Relaxed structures: P63/mmc Pr(0001) on P3221 CaIr2P2(0001)

6 cells of Pr(0001) on 2 of CaIr2P2(0001), with [1-100] along [2-1-10]; the film is strained by +2.1% and +2.1% in the plane and −2.4% along its normal. The learned potential PET-MAD placed the film on the substrate, for up to three pairs of terminations. DFT then relaxed up to 6 Å on each side of the interface, with the rest of the substrate held and the rest of the film rigid, and the same atoms of each slab alone.

The interface (24 Ca, 48 Ir, 48 P and 24 Pr atoms), relaxed in r2SCAN+rVV10:
144
Lattice="-3.2948 5.7067 0 -9.8844 -5.7067 0 0 0 51.2" pbc="T T F"
Ir -11.104 -2.972 6.774
P -1.882 0.636 7.094
P -8.313 1.041 7.105
Ca -8.017 -2.195 7.511
Ca -4.445 3.361 7.506
Ir -9.51 -4.88 7.592
P -5.222 -1.335 7.625
Ir -6.178 0.77 7.592
P -11.655 -1.132 7.736
Ir -3.427 -0.128 8.579
Ir -9.871 0.21 8.551
P -8.36 -4.424 9.516
P -5.03 1.239 9.506
Ir -12.7 -0.795 9.838
Ir -6.114 -0.818 9.828
Ca -1.343 2.248 9.778
Ca -7.811 2.359 9.799
P -1.86 -0.685 10.08
P -8.451 -0.6 10.067
Ir -8.216 -2.727 10.968
Ir -4.866 2.913 10.976
P -6.229 -1.939 11.85
P -2.935 3.768 11.85
Ca -10.569 0 12.151
Ir -7.486 0 12.151
Ca -3.98 0 12.151
Ir -0.897 0 12.151
P -9.524 -3.768 12.453
P -6.229 1.939 12.453
Ir -8.185 2.764 13.325
Ir -1.596 2.764 13.325
P -8.449 0.658 14.196
P -1.859 0.658 14.196
Ir -9.436 -4.93 14.498
Ca -7.894 -2.26 14.498
Ir -6.141 0.777 14.498
Ca -4.6 3.447 14.498
P -11.68 -1.281 14.8
P -5.09 -1.281 14.8
Ir -9.988 0 15.671
Ir -3.398 0 15.671
P -8.385 -4.425 16.543
P -5.09 1.281 16.543
Ir -6.141 -0.777 16.845
Ca -7.894 2.26 16.845
Ca -1.305 2.26 16.845
Ir -2.846 4.93 16.845
P -8.449 -0.658 17.146
P -1.859 -0.658 17.146
Ir -8.185 -2.764 18.018
Ir -4.89 2.943 18.018
P -6.229 -1.939 18.89
P -2.935 3.768 18.89
Ca -10.569 0 19.192
Ir -7.486 0 19.192
Ca -3.98 0 19.192
Ir -0.897 0 19.192
P -9.524 -3.768 19.493
P -6.229 1.939 19.493
Ir -8.185 2.764 20.365
Ir -1.596 2.764 20.365
P -8.449 0.658 21.237
P -1.859 0.658 21.237
Ir -9.436 -4.93 21.538
Ca -7.894 -2.26 21.538
Ir -6.141 0.777 21.538
Ca -4.6 3.447 21.538
P -11.68 -1.281 21.84
P -5.09 -1.281 21.84
Ir -9.988 0 22.712
Ir -3.398 0 22.712
P -8.385 -4.425 23.584
P -5.09 1.281 23.584
Ir -6.141 -0.777 23.885
Ca -7.894 2.26 23.885
Ca -1.305 2.26 23.885
Ir -2.846 4.93 23.885
P -8.449 -0.658 24.187
P -1.859 -0.658 24.187
Ir -8.185 -2.764 25.058
Ir -4.89 2.943 25.058
P -6.229 -1.939 25.93
P -2.935 3.768 25.93
Ca -10.569 0 26.232
Ir -7.486 0 26.232
Ca -3.98 0 26.232
Ir -0.897 0 26.232
P -9.524 -3.768 26.533
P -6.229 1.939 26.533
Ir -8.185 2.764 27.405
Ir -1.596 2.764 27.405
P -8.449 0.658 28.277
P -1.859 0.658 28.277
Ir -9.436 -4.93 28.579
Ca -7.894 -2.26 28.579
Ir -6.141 0.777 28.579
Ca -4.6 3.447 28.579
P -11.672 -1.289 28.888
P -5.099 -1.292 28.879
Ir -3.391 -0.046 29.745
Ir -10.001 0.018 29.75
P -8.421 -4.392 30.62
P -5.056 1.309 30.627
Ir -12.708 -0.793 30.92
Ir -6.145 -0.769 30.904
Ca -1.371 2.239 30.991
Ca -7.829 2.298 30.993
P -1.823 -0.72 31.205
P -8.425 -0.629 31.209
Ir -8.241 -2.728 32.121
Ir -4.788 2.944 32.196
Ca -3.957 0.006 32.926
P -6.269 -1.856 33.025
Ca -10.506 0.077 32.993
Ir -0.933 0.012 33.23
P -2.817 3.861 33.185
Ir -7.498 0.059 33.283
P -9.577 -3.844 33.623
P -6.226 1.882 33.701
Ir -4.717 -2.576 34.415
Pr -1.976 2.046 35.306
Pr -8.136 -2.301 35.406
Pr -5.276 3.923 35.446
Pr -5.494 -0.134 35.919
Pr -12.303 -0.09 35.968
Pr -8.764 1.053 36.108
Pr -4.177 -2.165 38.583
Pr -10.717 -2 38.636
Pr -4.164 1.877 38.637
Pr -7.591 -3.875 38.823
Pr -1.085 -0.114 38.834
Pr -7.478 -0.245 38.97
Pr -8.554 -2.115 41.749
Pr -11.849 -0.213 41.749
Pr -5.26 -0.213 41.749
Pr -8.554 1.689 41.749
Pr -1.965 1.689 41.749
Pr -5.26 3.592 41.749
Pr -9.659 -4.022 44.482
Pr -6.364 -2.12 44.482
Pr -9.659 -0.218 44.482
Pr -3.07 -0.218 44.482
Pr -6.364 1.684 44.482
Pr -3.07 3.587 44.482

The slab of P3221 CaIr2P2(0001) alone (24 Ca, 48 Ir and 48 P atoms), relaxed in r2SCAN+rVV10:
120
Lattice="-3.2948 5.7067 0 -9.8844 -5.7067 0 0 0 40.32" pbc="T T F"
Ir -11.104 -2.972 6.573
P -1.882 0.636 6.892
P -8.313 1.041 6.904
Ca -8.017 -2.195 7.31
Ca -4.445 3.361 7.304
Ir -9.51 -4.88 7.391
P -5.222 -1.335 7.424
Ir -6.178 0.77 7.391
P -11.655 -1.132 7.535
Ir -9.871 0.21 8.35
Ir -3.427 -0.128 8.378
P -8.36 -4.424 9.315
P -5.03 1.239 9.305
Ir -12.7 -0.795 9.637
Ir -6.114 -0.818 9.626
Ca -1.343 2.248 9.576
Ca -7.811 2.359 9.598
P -1.86 -0.685 9.879
P -8.451 -0.6 9.866
Ir -8.216 -2.727 10.766
Ir -4.866 2.913 10.774
P -6.229 -1.939 11.649
P -2.935 3.768 11.649
Ca -10.569 0 11.95
Ir -7.486 0 11.95
Ca -3.98 0 11.95
Ir -0.897 0 11.95
P -9.524 -3.768 12.252
P -6.229 1.939 12.252
Ir -8.185 2.764 13.123
Ir -1.596 2.764 13.123
P -8.449 0.658 13.995
P -1.859 0.658 13.995
Ir -9.436 -4.93 14.297
Ca -7.894 -2.26 14.297
Ir -6.141 0.777 14.297
Ca -4.6 3.447 14.297
P -11.68 -1.281 14.598
P -5.09 -1.281 14.598
Ir -9.988 0 15.47
Ir -3.398 0 15.47
P -8.385 -4.425 16.342
P -5.09 1.281 16.342
Ir -6.141 -0.777 16.644
Ca -7.894 2.26 16.644
Ca -1.305 2.26 16.644
Ir -2.846 4.93 16.644
P -8.449 -0.658 16.945
P -1.859 -0.658 16.945
Ir -8.185 -2.764 17.817
Ir -4.89 2.943 17.817
P -6.229 -1.939 18.689
P -2.935 3.768 18.689
Ca -10.569 0 18.99
Ir -7.486 0 18.99
Ca -3.98 0 18.99
Ir -0.897 0 18.99
P -9.524 -3.768 19.292
P -6.229 1.939 19.292
Ir -8.185 2.764 20.164
Ir -1.596 2.764 20.164
P -8.449 0.658 21.036
P -1.859 0.658 21.036
Ir -9.436 -4.93 21.337
Ca -7.894 -2.26 21.337
Ir -6.141 0.777 21.337
Ca -4.6 3.447 21.337
P -11.68 -1.281 21.639
P -5.09 -1.281 21.639
Ir -9.988 0 22.511
Ir -3.398 0 22.511
P -8.385 -4.425 23.382
P -5.09 1.281 23.382
Ir -6.141 -0.777 23.684
Ca -7.894 2.26 23.684
Ca -1.305 2.26 23.684
Ir -2.846 4.93 23.684
P -8.449 -0.658 23.985
P -1.859 -0.658 23.985
Ir -8.185 -2.764 24.857
Ir -4.89 2.943 24.857
P -6.229 -1.939 25.729
P -2.935 3.768 25.729
Ca -10.569 0 26.031
Ir -7.486 0 26.031
Ca -3.98 0 26.031
Ir -0.897 0 26.031
P -9.524 -3.768 26.332
P -6.229 1.939 26.332
Ir -8.185 2.764 27.204
Ir -1.596 2.764 27.204
P -8.449 0.658 28.076
P -1.859 0.658 28.076
Ir -9.436 -4.93 28.377
Ca -7.894 -2.26 28.377
Ir -6.141 0.777 28.377
Ca -4.6 3.447 28.377
P -11.686 -1.276 28.677
P -5.105 -1.29 28.672
Ir -9.998 0.014 29.546
Ir -3.398 -0.046 29.537
P -8.411 -4.44 30.445
P -5.078 1.244 30.458
Ir -6.179 -0.816 30.686
Ca -1.401 2.239 30.702
Ir -2.862 4.884 30.702
Ca -7.915 2.276 30.754
P -8.48 -0.666 31.033
P -1.886 -0.744 31.029
Ir -8.34 -2.77 31.907
Ir -4.816 2.911 31.957
P -6.388 -1.836 32.801
Ir -7.48 0.149 32.931
Ir -0.872 0.064 32.915
P -2.873 3.851 32.878
Ca -3.989 -0.173 32.996
Ca -10.567 0.088 33.062
P -9.828 -3.721 33.355
P -6.302 2.002 33.362
Ir -8.38 2.511 33.839

The strained slab of P63/mmc Pr(0001) alone (24 Pr atoms), relaxed in r2SCAN+rVV10:
24
Lattice="-3.2948 5.7067 0 -9.8844 -5.7067 0 0 0 21.6" pbc="T T F"
Pr -8.28 -2.102 6.44
Pr -11.575 -0.2 6.44
Pr -4.986 -0.2 6.44
Pr -8.28 1.702 6.44
Pr -1.691 1.702 6.44
Pr -4.986 3.604 6.44
Pr -7.2 -3.97 9.278
Pr -10.495 -2.068 9.278
Pr -3.905 -2.068 9.278
Pr -7.2 -0.166 9.278
Pr -0.611 -0.166 9.278
Pr -3.905 1.737 9.278
Pr -8.268 -2.07 12.345
Pr -11.563 -0.168 12.345
Pr -4.973 -0.168 12.345
Pr -8.268 1.735 12.345
Pr -1.679 1.735 12.345
Pr -4.973 3.637 12.345
Pr -9.373 -3.977 15.079
Pr -6.078 -2.075 15.079
Pr -9.373 -0.173 15.079
Pr -2.783 -0.173 15.079
Pr -6.078 1.729 15.079
Pr -2.783 3.632 15.079
